Relaxed structures from a DFT study of interstitial H in amorphous In-Zn oxide (In:Zn = 5:1)

They can include metastable forms and reference structures, such as a clean host or a free molecule. Learned potentials proposed many of the starting structures, and made any amorphous part.

A periodic cell (HIn60O102Zn12, charge +1), relaxed in HSE06:
175
Lattice="13.2382 0 0 0 13.2382 0 0 0 13.2382" pbc="T T T"
In 9.254 4.839 0
In 10.048 10.223 0.001
O 7.441 1.989 0.153
In 13.119 12.217 0.239
In 11.152 1.666 0.282
Zn 7.312 8.281 0.329
O 2.93 5.959 0.541
O 6.017 6.794 0.504
In 5.405 1.894 0.613
O 12.282 8.562 0.556
Zn 7.941 13.235 0.596
In 2.311 10.272 0.803
O 2.009 8.261 0.867
In 5.525 11.077 0.855
O 10.518 6.183 0.954
O 5.936 13.115 1.026
O 10.325 3.388 1.099
In 4.098 7.594 1.05
O 11.305 11.458 1.065
O 1.411 3.389 1.24
In 3.393 4.179 1.325
O 9.5 0.723 1.55
O 12.475 0.727 1.608
In 0.382 7.211 1.553
In 1.455 1.389 1.722
O 7.878 4.697 1.72
O 4.297 9.627 1.692
O 3.698 2.148 1.892
O 0.754 11.051 1.887
O 10.003 9.375 2.106
In 8.401 2.633 2.184
Zn 9.704 7.419 2.177
O 7.79 7.925 2.266
In 12.095 9.839 2.281
O 7.178 11.328 2.286
O 13.109 5.502 2.471
In 11.185 4.63 2.58
In 6.616 6.138 2.55
In 10.968 12.871 2.702
O 6.464 1.962 2.802
O 4.838 7.319 3.021
O 4.506 4.667 3.142
In 6.124 13.049 3.223
In 8.254 9.851 3.271
O 1.548 0.326 3.434
O 12.895 8.213 3.419
O 9.679 3.429 3.743
O 10.231 6.208 3.702
In 4.513 2.675 3.797
O 12.444 3.32 3.751
In 4.564 9.358 3.808
O 12.107 11.406 3.753
O 2.473 9.82 3.953
In 1.05 11.521 3.953
In 0.772 4.611 4.14
O 4.893 11.394 4.226
O 10.181 0.566 4.343
O 4.589 0.744 4.49
O 1.979 6.392 4.507
In 4.036 6.166 4.62
O 6.711 9.422 4.63
O 9.511 10.948 4.566
O 2.262 3.154 4.702
O 6.914 5.887 4.746
Zn 11.67 7.058 4.74
In 1.233 8.448 4.82
In 11.148 2.277 4.918
In 8.915 4.987 4.935
O 7.118 13.061 5.093
In 1.388 1.22 5.333
Zn 3.666 12.442 5.367
In 11.32 10.371 5.514
Zn 6.648 7.72 5.646
O 4.56 8.019 5.583
O 0.19 10.137 5.624
In 9.078 12.657 5.63
O 12.901 5.746 5.669
O 1.821 12.327 5.746
O 12.656 1.078 5.808
O 10.85 8.416 5.806
O 5.052 3.074 5.886
In 6.252 11.109 5.882
O 7.967 3.365 5.957
In 5.794 1.104 6.251
Zn 6.409 4.423 6.29
O 9.964 5.524 6.616
O 3.655 5.475 6.651
In 3.121 3.427 6.8
O 1.731 8.133 6.835
O 10.934 2.879 6.939
In 1.524 6.09 6.89
O 4.943 12.501 6.925
O 2.778 1.421 6.963
O 7.861 7.943 7.075
O 8.011 11.351 7.075
In 11.857 4.761 7.243
O 9.574 0.572 7.35
O 1.102 4.043 7.283
In 3.65 8.816 7.347
In 0.749 11.2 7.322
O 11.54 11.588 7.269
In 9.877 7.451 7.414
O 5.499 9.892 7.535
In 11.784 0.595 7.633
In 8.876 2.612 7.595
O 6.943 1.323 7.947
O 6.482 5.153 8.034
O 11.806 6.776 8.209
In 7.612 9.607 8.229
O 2.635 10.612 8.204
O 0.428 13.047 8.264
In 8.072 12.85 8.622
In 4.621 5.636 8.725
O 9.788 9.194 8.733
In 2.298 0.604 8.788
In 4.637 11.443 8.831
O 4.187 7.612 8.9
O 1.366 6.225 9.024
O 3.485 3.92 9.078
O 13.212 9.958 9.066
In 11.194 10.67 9.18
O 12.249 4.259 9.323
In 0.027 7.801 9.281
In 1.222 4.139 9.418
O 8.946 3.421 9.514
O 9.242 6.562 9.544
O 6.664 11.497 9.5
O 4.196 0.128 9.645
Zn 5.808 1.223 9.612
O 11.488 1.161 9.665
In 7.665 5.247 9.731
O 9.551 11.816 9.729
Zn 11.089 5.867 9.932
O 1.5 2.107 10.038
O 7.34 8.953 10.221
In 1.879 10.383 10.342
O 5.925 2.963 10.409
O 7.781 0.592 10.517
In 10.952 3.103 10.512
In 5.326 8.317 10.487
O 4.047 10.143 10.469
O 1.696 12.556 10.506
O 5.8 6.171 10.583
In 9.636 8.318 10.655
In 0.047 0.859 10.885
O 11.683 7.543 10.9
O 1.208 8.375 10.965
In 3.953 3.286 11.114
In 9.909 13.213 11.149
O 11.06 10.087 11.335
In 7.436 10.852 11.261
In 7.763 2.514 11.368
O 2.097 4.576 11.414
O 10.728 4.914 11.671
O 7.771 4.648 11.825
O 9.811 1.935 11.88
H 3.574 8.881 11.871
In 2.057 6.729 11.978
Zn 12.79 9.221 11.999
In 3.084 13.068 11.958
O 12.551 2.612 12.068
O 3.884 7.977 12.062
O 11.822 13.156 12.093
O 4.133 1.515 12.183
Zn 6.008 5.367 12.417
O 0.911 10.671 12.357
Zn 11.582 6.635 12.639
O 8.98 8.562 12.595
O 8.735 11.865 12.562
O 6.387 9.835 12.716
In 0.531 4.064 12.785
O 0.222 6.09 12.871
O 4.842 3.918 13.022
O 1.37 0.446 13.087
O 3.663 11.585 13.215

A periodic cell (HIn60O102Zn12, charge +1), relaxed in r2SCAN:
175
Lattice="13.2382 0 0 0 13.2382 0 0 0 13.2382" pbc="T T T"
In 9.23 4.854 0.015
In 10.035 10.224 0.034
O 7.438 2.026 0.178
In 11.149 1.649 0.307
In 13.112 12.221 0.256
Zn 7.324 8.24 0.374
O 12.321 8.509 0.542
Zn 7.923 0.024 0.587
O 6.063 6.755 0.556
O 1.994 8.324 0.568
In 5.412 1.939 0.672
In 2.344 10.312 0.683
In 5.537 11.059 0.823
O 10.505 6.184 0.981
In 4.081 7.57 1.008
O 5.944 13.119 1.035
O 10.317 3.377 1.104
O 2.604 6.042 1.117
O 11.313 11.437 1.086
O 1.357 3.38 1.281
In 3.35 4.21 1.4
O 9.487 0.699 1.567
O 12.476 0.693 1.641
In 0.574 7.149 1.55
In 1.426 1.379 1.722
O 4.259 9.629 1.663
O 7.921 4.678 1.789
O 3.688 2.177 1.924
O 0.801 11.021 1.869
O 10.029 9.342 2.128
In 8.423 2.616 2.219
Zn 9.699 7.398 2.218
O 7.789 7.899 2.31
In 12.144 9.784 2.258
O 7.161 11.264 2.269
O 13.073 5.526 2.503
In 11.186 4.619 2.578
In 6.585 6.08 2.575
In 10.94 12.817 2.734
O 6.465 1.951 2.83
O 4.829 7.339 3.026
O 4.629 4.674 3.182
In 6.13 13.019 3.231
In 8.263 9.814 3.286
O 1.598 0.306 3.43
O 12.972 8.18 3.405
O 12.495 3.255 3.701
O 10.239 6.203 3.738
O 12.136 11.368 3.745
In 4.528 2.672 3.831
O 9.725 3.419 3.771
In 4.579 9.348 3.787
In 1.076 11.507 3.945
O 2.5 9.809 4.02
In 0.789 4.589 4.104
O 4.9 11.385 4.236
O 10.167 0.558 4.366
O 4.583 0.727 4.517
O 9.522 10.961 4.539
In 4.069 6.161 4.637
O 1.994 6.374 4.593
O 2.305 3.17 4.72
Zn 11.727 7.044 4.703
O 6.713 9.399 4.657
O 6.914 5.884 4.785
In 11.184 2.259 4.908
In 1.231 8.448 4.869
In 8.935 4.983 4.956
O 7.125 13.037 5.111
In 1.42 1.221 5.325
Zn 3.67 12.418 5.379
In 11.322 10.358 5.507
O 4.562 8.012 5.623
O 12.894 5.702 5.652
Zn 6.657 7.703 5.667
O 0.192 10.139 5.651
In 9.095 12.637 5.681
O 12.68 1.043 5.787
O 10.873 8.381 5.784
O 1.829 12.331 5.763
O 5.061 3.078 5.916
O 7.966 3.32 5.921
In 6.26 11.083 5.904
Zn 6.424 4.423 6.244
In 5.8 1.097 6.267
O 3.696 5.489 6.703
O 9.952 5.454 6.695
In 3.141 3.435 6.844
In 1.53 6.072 6.864
O 1.675 8.137 6.918
O 4.949 12.476 6.949
O 2.817 1.417 6.971
O 10.971 2.824 6.975
O 7.873 7.913 7.089
O 8.012 11.326 7.104
O 11.494 11.634 7.247
O 1.095 4.048 7.335
In 11.889 4.723 7.266
In 3.616 8.871 7.322
In 0.719 11.253 7.336
O 9.541 0.582 7.399
In 9.907 7.43 7.42
In 11.764 0.658 7.64
In 8.864 2.635 7.606
O 5.484 9.837 7.581
O 6.914 1.355 7.984
O 6.568 5.15 7.987
O 11.87 6.76 8.192
O 2.629 10.639 8.206
In 7.602 9.57 8.27
O 0.401 13.107 8.285
In 8.025 12.861 8.648
In 4.73 5.595 8.737
O 9.801 9.196 8.72
In 2.299 0.629 8.8
In 4.641 11.453 8.854
O 3.844 7.533 8.994
O 13.182 10.027 9.041
O 3.491 3.941 9.098
O 1.491 6.299 9.056
H 2.906 7.203 9.172
In 0.044 7.868 9.212
In 11.164 10.716 9.178
O 12.295 4.278 9.371
O 8.953 3.438 9.534
In 1.256 4.182 9.481
O 9.33 6.577 9.529
O 6.654 11.48 9.518
O 4.204 0.153 9.701
O 11.46 1.167 9.701
Zn 5.79 1.278 9.654
In 7.734 5.296 9.722
O 9.48 11.794 9.779
Zn 11.168 5.889 9.979
O 1.537 2.132 10.091
O 7.33 8.916 10.255
O 5.899 3.039 10.418
In 1.892 10.405 10.366
O 7.733 0.623 10.548
In 10.952 3.124 10.55
O 5.888 6.265 10.466
O 4.053 10.145 10.461
O 1.707 12.572 10.488
In 9.65 8.335 10.67
In 5.234 8.409 10.815
In 0.053 0.862 10.915
O 11.71 7.572 10.914
O 1.196 8.435 10.889
In 9.885 0.001 11.158
In 3.925 3.339 11.17
O 11.031 10.1 11.348
In 7.471 10.813 11.268
In 7.743 2.564 11.385
O 2.113 4.61 11.491
O 10.728 4.94 11.696
O 7.731 4.706 11.836
O 9.783 1.957 11.911
In 3.123 13.134 11.914
In 2.033 6.835 12.009
Zn 12.78 9.229 11.987
O 12.541 2.609 12.086
O 3.995 7.4 12.117
O 11.792 13.161 12.119
O 4.171 1.574 12.23
Zn 5.925 5.48 12.332
O 0.862 10.713 12.319
O 8.962 8.564 12.624
O 8.702 11.864 12.603
Zn 11.584 6.734 12.715
O 6.298 9.723 12.654
In 0.501 4.084 12.815
O 0.211 6.111 12.842
O 1.365 0.463 13.051
O 4.776 4.051 13.064
O 3.711 11.64 13.158

A periodic cell (HIn60O102Zn12, charge +1), relaxed in HSE06:
175
Lattice="13.2382 0 0 0 13.2382 0 0 0 13.2382" pbc="T T T"
In 9.226 4.832 0.013
In 10.039 10.29 0.01
O 7.419 2.019 0.155
In 13.117 12.23 0.24
In 11.151 1.667 0.295
Zn 7.287 8.274 0.385
Zn 7.917 0.031 0.575
In 5.4 1.922 0.641
O 6.06 6.749 0.566
O 1.991 8.311 0.621
O 12.342 8.485 0.568
In 2.33 10.296 0.698
In 5.499 11.078 0.86
O 10.462 6.197 0.953
In 4.09 7.573 1.018
O 10.323 3.386 1.112
O 2.636 6.027 1.089
O 11.33 11.453 1.077
O 5.934 13.122 1.053
O 1.395 3.361 1.267
In 3.374 4.206 1.415
O 9.491 0.71 1.556
O 12.468 0.715 1.622
In 0.565 7.135 1.574
In 1.425 1.377 1.734
O 4.247 9.627 1.684
O 7.903 4.67 1.769
O 3.73 2.187 1.935
O 0.794 11.029 1.864
O 10.02 9.37 2.087
In 8.421 2.623 2.215
Zn 9.708 7.416 2.218
In 12.141 9.787 2.245
O 7.797 7.918 2.297
O 7.153 11.278 2.276
O 13.071 5.513 2.518
In 11.178 4.62 2.591
In 6.608 6.097 2.577
In 10.967 12.847 2.718
O 6.5 1.937 2.84
O 4.841 7.336 3.029
O 4.618 4.668 3.207
In 6.143 13.02 3.241
In 8.264 9.838 3.276
O 1.562 0.314 3.435
O 12.966 8.189 3.408
O 12.453 3.284 3.739
O 10.245 6.205 3.727
O 12.128 11.365 3.726
In 4.597 2.666 3.821
O 9.702 3.423 3.772
In 4.576 9.348 3.796
In 1.071 11.504 3.937
O 2.498 9.812 4.012
In 0.765 4.588 4.138
O 4.908 11.377 4.247
O 10.195 0.54 4.367
O 4.606 0.728 4.513
In 4.053 6.173 4.629
O 1.987 6.372 4.579
O 6.721 9.409 4.646
O 9.515 10.941 4.568
O 2.262 3.162 4.732
Zn 11.71 7.047 4.731
O 6.948 5.886 4.77
In 1.235 8.454 4.85
In 11.159 2.263 4.929
In 8.947 4.986 4.969
O 7.132 13.027 5.114
In 1.403 1.213 5.335
Zn 3.679 12.421 5.382
In 11.337 10.369 5.496
O 4.568 8.015 5.617
O 0.202 10.147 5.633
O 12.901 5.716 5.682
Zn 6.679 7.708 5.652
O 1.83 12.329 5.74
In 9.093 12.633 5.671
O 12.673 1.083 5.82
O 10.893 8.406 5.81
O 5.071 3.053 5.918
In 6.266 11.077 5.905
O 7.995 3.349 5.963
In 5.804 1.073 6.274
Zn 6.432 4.411 6.259
O 3.701 5.47 6.682
O 9.979 5.529 6.661
In 3.13 3.425 6.808
In 1.545 6.08 6.857
O 1.713 8.133 6.87
O 2.789 1.419 6.978
O 10.946 2.87 6.962
O 4.957 12.465 6.951
O 7.885 7.95 7.085
O 7.999 11.322 7.117
O 11.524 11.611 7.239
O 1.121 4.069 7.335
In 11.868 4.753 7.272
In 3.622 8.874 7.314
In 0.743 11.233 7.322
O 9.564 0.572 7.374
In 9.902 7.473 7.428
In 11.778 0.626 7.645
In 8.873 2.606 7.622
O 5.475 9.848 7.582
O 6.937 1.313 7.97
O 6.564 5.173 7.993
O 11.844 6.789 8.223
O 2.633 10.629 8.198
In 7.572 9.568 8.291
O 0.421 13.072 8.272
In 4.72 5.564 8.725
In 8.06 12.831 8.658
In 2.297 0.622 8.806
O 9.774 9.217 8.767
In 4.669 11.443 8.87
O 1.486 6.312 9.031
O 3.838 7.508 8.966
O 13.195 9.997 9.041
O 3.493 3.929 9.099
H 2.9 7.184 9.14
In 11.194 10.704 9.164
In 0.037 7.846 9.254
O 12.295 4.296 9.36
O 8.956 3.459 9.524
In 1.265 4.185 9.46
Zn 5.811 1.245 9.643
O 9.303 6.603 9.563
O 6.697 11.466 9.573
O 4.203 0.131 9.68
O 11.501 1.21 9.676
In 7.718 5.312 9.728
O 9.603 11.87 9.728
Zn 11.137 5.882 9.976
O 1.517 2.13 10.069
O 7.182 8.866 10.225
O 5.895 2.994 10.428
O 4.023 10.132 10.441
In 1.882 10.402 10.36
O 7.784 0.652 10.511
In 10.961 3.128 10.537
O 5.836 6.203 10.471
O 1.696 12.579 10.505
In 9.714 8.34 10.686
In 5.158 8.362 10.757
In 0.04 0.879 10.898
O 11.714 7.544 10.942
O 1.197 8.418 10.915
In 9.87 0.011 11.169
In 3.934 3.328 11.16
In 7.437 10.68 11.328
In 7.75 2.569 11.368
O 11.063 10.085 11.358
O 2.117 4.608 11.465
O 10.716 4.923 11.693
O 7.738 4.699 11.83
O 9.797 1.968 11.902
In 3.093 13.121 11.938
Zn 12.799 9.216 12.022
O 12.55 2.619 12.087
In 2.035 6.828 12.058
O 3.974 7.428 12.133
O 11.797 13.176 12.107
O 4.135 1.562 12.221
O 0.875 10.712 12.326
Zn 5.93 5.459 12.351
O 8.83 8.781 12.508
O 8.68 11.873 12.559
Zn 11.612 6.664 12.717
O 6.227 9.734 12.716
In 0.554 4.052 12.801
O 0.233 6.069 12.872
O 1.366 0.46 13.083
O 4.766 4.026 13.056
O 3.682 11.639 13.184

A periodic cell (HIn60O102Zn12, charge +1), relaxed in r2SCAN:
175
Lattice="13.2382 0 0 0 13.2382 0 0 0 13.2382" pbc="T T T"
In 9.285 4.837 0.006
O 1.446 0.452 0.063
O 7.341 1.63 0.234
In 11.177 1.655 0.297
Zn 7.264 8.268 0.327
In 13.112 12.304 0.341
O 6.011 6.766 0.503
O 12.322 8.482 0.548
O 2.048 8.416 0.653
In 5.433 11.133 0.657
In 5.33 1.858 0.775
Zn 8.069 13.016 0.761
O 10.497 6.221 0.94
In 4.009 7.576 0.929
O 10.336 3.374 1.107
In 2.339 10.348 1.107
O 11.32 11.456 1.12
O 1.302 3.446 1.265
O 5.041 13.032 1.304
In 3.313 4.255 1.401
In 0.666 7.129 1.486
O 9.542 0.722 1.609
O 2.618 6.107 1.566
O 12.461 0.743 1.692
O 7.88 4.621 1.731
O 4.322 9.707 1.674
In 1.383 1.484 1.877
O 3.592 2.255 1.995
O 0.735 11.141 2.028
O 7.241 11.564 2.01
O 10.023 9.356 2.064
In 8.406 2.572 2.227
Zn 9.686 7.415 2.207
O 7.777 7.941 2.226
In 12.157 9.777 2.269
O 13.032 5.593 2.504
In 6.567 6.077 2.522
In 11.193 4.626 2.571
O 6.405 1.925 2.81
In 10.946 12.825 2.777
O 4.855 7.376 2.962
In 8.24 9.945 3.112
O 4.702 4.687 3.189
In 5.914 13.03 3.233
O 12.983 8.204 3.427
O 1.547 0.35 3.545
O 12.533 3.27 3.698
O 9.733 3.421 3.748
O 10.234 6.216 3.711
In 4.573 9.358 3.765
O 12.086 11.366 3.795
In 4.473 2.718 3.875
O 2.464 9.822 3.921
In 0.793 4.661 4.087
In 1.005 11.561 4.08
O 4.834 11.393 4.283
O 10.182 0.592 4.394
O 9.481 11.009 4.448
In 4.045 6.182 4.549
O 6.735 9.48 4.505
O 4.49 0.775 4.595
O 6.964 5.903 4.727
O 1.982 6.426 4.656
Zn 11.744 7.06 4.662
O 2.306 3.231 4.75
In 11.209 2.285 4.904
In 8.942 4.981 4.932
In 1.239 8.479 4.902
O 7.084 13.049 5.038
In 1.424 1.288 5.402
Zn 6.741 7.749 5.512
O 4.63 8.002 5.532
In 11.265 10.351 5.493
Zn 3.636 12.436 5.476
In 9.055 12.663 5.638
O 12.893 5.71 5.656
O 0.182 10.147 5.666
O 12.687 1.058 5.834
O 10.876 8.375 5.779
O 5.074 3.106 5.935
O 7.954 3.311 5.888
In 6.28 11.103 5.858
O 1.79 12.369 5.886
In 5.831 1.127 6.249
Zn 6.443 4.47 6.221
O 9.95 5.441 6.675
O 3.695 5.515 6.683
In 3.178 3.456 6.885
In 1.552 6.076 6.902
O 10.954 2.828 6.961
O 7.898 7.932 6.982
O 1.717 8.116 7.001
O 4.984 12.505 6.953
O 2.77 1.45 7.05
O 8.033 11.324 7.06
O 11.468 11.675 7.192
In 11.883 4.725 7.258
In 3.781 8.668 7.32
O 9.507 0.586 7.365
O 1.114 4.091 7.361
In 9.904 7.403 7.406
In 0.592 11.298 7.37
O 5.526 9.867 7.479
In 11.694 0.672 7.629
In 8.838 2.642 7.593
O 2.693 10.633 7.938
O 6.932 1.339 7.971
O 6.593 5.079 8.004
O 11.887 6.751 8.186
In 7.581 9.532 8.234
O 0.331 13.121 8.469
In 8.044 12.826 8.636
In 4.746 5.578 8.729
O 9.757 9.153 8.715
H 2.491 10.159 8.758
In 4.755 11.453 8.819
In 2.342 0.555 8.86
O 4.18 7.525 8.95
O 13.05 9.99 8.856
O 3.502 3.906 9.094
In 0.069 7.943 9.144
In 11.121 10.687 9.13
O 12.277 4.201 9.343
O 1.373 6.235 9.344
O 8.963 3.392 9.531
In 1.234 4.067 9.488
O 9.347 6.491 9.545
O 6.745 11.375 9.523
Zn 5.811 1.265 9.624
O 4.256 0.113 9.663
O 11.334 1.136 9.683
In 7.738 5.185 9.76
O 9.501 11.773 9.766
Zn 11.238 5.855 9.966
O 1.506 2.041 10.103
O 7.269 8.775 10.184
O 4.053 10.031 10.221
O 5.947 2.996 10.438
O 7.751 0.583 10.516
In 10.907 3.098 10.549
O 5.903 6.067 10.554
In 9.702 8.254 10.647
O 1.771 12.501 10.611
In 13.2 0.737 10.727
In 5.223 8.226 10.667
O 11.748 7.533 10.907
O 1.177 8.607 10.863
In 3.997 3.338 11.175
In 2.254 10.418 11.176
In 9.855 13.213 11.173
O 11.062 10.055 11.308
In 7.578 10.611 11.267
In 2.005 6.726 11.414
In 7.696 2.425 11.511
O 2.168 4.476 11.489
O 10.809 4.915 11.712
O 7.768 4.552 11.897
O 9.758 1.934 11.956
O 12.546 2.548 12.031
O 3.852 7.404 12.027
Zn 12.789 9.229 11.988
O 11.81 13.138 12.104
In 3.064 13.222 12.101
O 4.266 1.549 12.203
Zn 5.993 5.371 12.402
O 8.831 8.758 12.481
O 6.237 9.741 12.629
O 0.76 10.688 12.603
O 8.758 11.814 12.568
In 0.478 4.057 12.747
O 0.367 6.121 12.741
Zn 11.689 6.7 12.718
O 3.506 11.303 12.806
O 4.778 4.002 13.129
In 10.131 10.216 13.226

A periodic cell (HIn60O102Zn12, charge +1), relaxed in HSE06:
175
Lattice="13.2382 0 0 0 13.2382 0 0 0 13.2382" pbc="T T T"
In 9.278 4.82 0.004
O 1.455 0.426 0.118
O 7.329 1.627 0.21
In 11.178 1.676 0.292
Zn 7.245 8.283 0.33
In 13.106 12.31 0.343
O 5.998 6.769 0.502
O 12.348 8.449 0.577
O 2.045 8.408 0.722
In 5.412 11.138 0.7
In 5.331 1.848 0.765
Zn 8.075 13.023 0.756
O 10.471 6.215 0.924
In 4.003 7.573 0.924
O 10.333 3.381 1.116
In 2.324 10.343 1.105
O 11.324 11.454 1.11
O 1.335 3.415 1.263
O 5.054 13.036 1.315
In 3.337 4.237 1.415
O 2.632 6.076 1.471
In 0.672 7.097 1.492
O 9.545 0.734 1.607
O 12.452 0.753 1.675
O 7.861 4.621 1.715
O 4.303 9.709 1.687
In 1.396 1.474 1.899
O 3.618 2.249 2.009
O 10.013 9.372 2.033
O 0.735 11.135 2.034
O 7.248 11.572 2.018
In 8.401 2.585 2.23
Zn 9.688 7.419 2.197
O 7.779 7.949 2.218
In 12.154 9.769 2.258
O 13.043 5.566 2.503
In 6.574 6.094 2.519
In 11.187 4.628 2.58
O 6.421 1.917 2.798
In 10.969 12.844 2.76
O 4.847 7.367 2.954
In 8.247 9.958 3.11
O 4.684 4.677 3.211
In 5.926 13.036 3.238
O 12.968 8.205 3.436
O 1.508 0.353 3.563
O 12.489 3.299 3.735
O 9.709 3.423 3.749
O 10.239 6.215 3.702
In 4.574 9.354 3.764
O 12.074 11.357 3.775
In 4.483 2.71 3.884
O 2.475 9.825 3.942
In 0.771 4.651 4.116
In 0.997 11.551 4.081
O 4.856 11.385 4.277
O 10.218 0.571 4.396
In 4.038 6.186 4.544
O 6.744 9.484 4.491
O 9.472 10.989 4.475
O 4.509 0.771 4.589
O 1.981 6.411 4.624
O 6.984 5.905 4.71
Zn 11.725 7.068 4.689
O 2.278 3.213 4.762
In 11.185 2.289 4.926
In 8.947 4.987 4.937
In 1.241 8.478 4.876
O 7.095 13.047 5.034
In 1.412 1.27 5.423
Zn 6.76 7.751 5.503
O 4.645 7.998 5.517
In 11.278 10.36 5.484
Zn 3.644 12.424 5.467
In 9.057 12.661 5.624
O 12.902 5.723 5.682
O 0.189 10.151 5.652
O 10.88 8.401 5.803
In 6.295 11.097 5.849
O 12.683 1.106 5.875
O 5.075 3.078 5.942
O 7.978 3.339 5.918
O 1.793 12.355 5.875
In 5.836 1.105 6.248
Zn 6.444 4.452 6.237
O 9.964 5.508 6.643
O 3.702 5.495 6.657
O 10.934 2.875 6.947
In 3.17 3.448 6.875
In 1.569 6.086 6.878
O 1.76 8.106 6.933
O 5 12.494 6.935
O 7.903 7.965 6.985
O 2.742 1.456 7.062
O 8.025 11.33 7.065
O 11.484 11.657 7.184
O 9.532 0.586 7.338
In 11.858 4.758 7.263
In 3.79 8.674 7.288
O 1.145 4.129 7.374
In 9.895 7.44 7.412
In 0.625 11.25 7.374
O 5.529 9.877 7.477
In 11.711 0.63 7.634
In 8.855 2.629 7.599
O 6.954 1.313 7.949
O 2.713 10.611 7.92
O 6.586 5.09 8.015
O 11.852 6.77 8.213
In 7.563 9.537 8.248
O 0.351 13.067 8.464
In 8.083 12.82 8.629
In 4.737 5.563 8.718
O 9.726 9.169 8.756
O 13.035 9.946 8.837
H 2.641 10.187 8.786
In 4.788 11.461 8.809
In 2.334 0.556 8.869
O 4.177 7.508 8.897
O 3.508 3.904 9.095
In 11.133 10.673 9.111
In 0.029 7.92 9.215
O 12.27 4.219 9.334
O 1.356 6.252 9.383
O 8.972 3.414 9.515
In 1.231 4.082 9.481
O 6.772 11.394 9.543
O 4.259 0.11 9.612
Zn 5.832 1.25 9.601
O 9.307 6.521 9.576
O 11.37 1.167 9.662
O 9.594 11.842 9.721
In 7.725 5.192 9.765
Zn 11.189 5.848 9.968
O 1.471 2.048 10.071
O 7.163 8.79 10.176
O 4.006 10.042 10.183
O 7.796 0.605 10.485
O 5.942 2.959 10.453
In 10.915 3.102 10.54
O 5.867 6.041 10.552
In 5.163 8.202 10.618
O 1.772 12.525 10.641
In 13.193 0.752 10.719
In 9.733 8.265 10.666
O 11.738 7.514 10.927
O 1.162 8.611 10.902
In 4.006 3.327 11.173
In 2.235 10.429 11.178
In 9.862 13.222 11.173
O 11.068 10.041 11.324
In 7.527 10.578 11.294
In 1.99 6.719 11.432
In 7.703 2.421 11.502
O 2.176 4.461 11.473
O 10.78 4.901 11.705
O 9.772 1.938 11.945
O 7.768 4.543 11.89
O 12.552 2.564 12.042
O 3.819 7.445 12.017
Zn 12.791 9.227 12.035
In 3.045 13.212 12.145
O 11.822 13.154 12.096
O 4.228 1.542 12.212
Zn 5.996 5.359 12.41
O 8.79 8.821 12.436
O 8.744 11.821 12.534
O 0.765 10.699 12.618
O 0.373 6.084 12.745
Zn 11.7 6.656 12.725
O 6.225 9.776 12.683
In 0.531 4.028 12.753
O 3.496 11.296 12.816
O 4.777 3.98 13.125
In 10.107 10.253 13.212
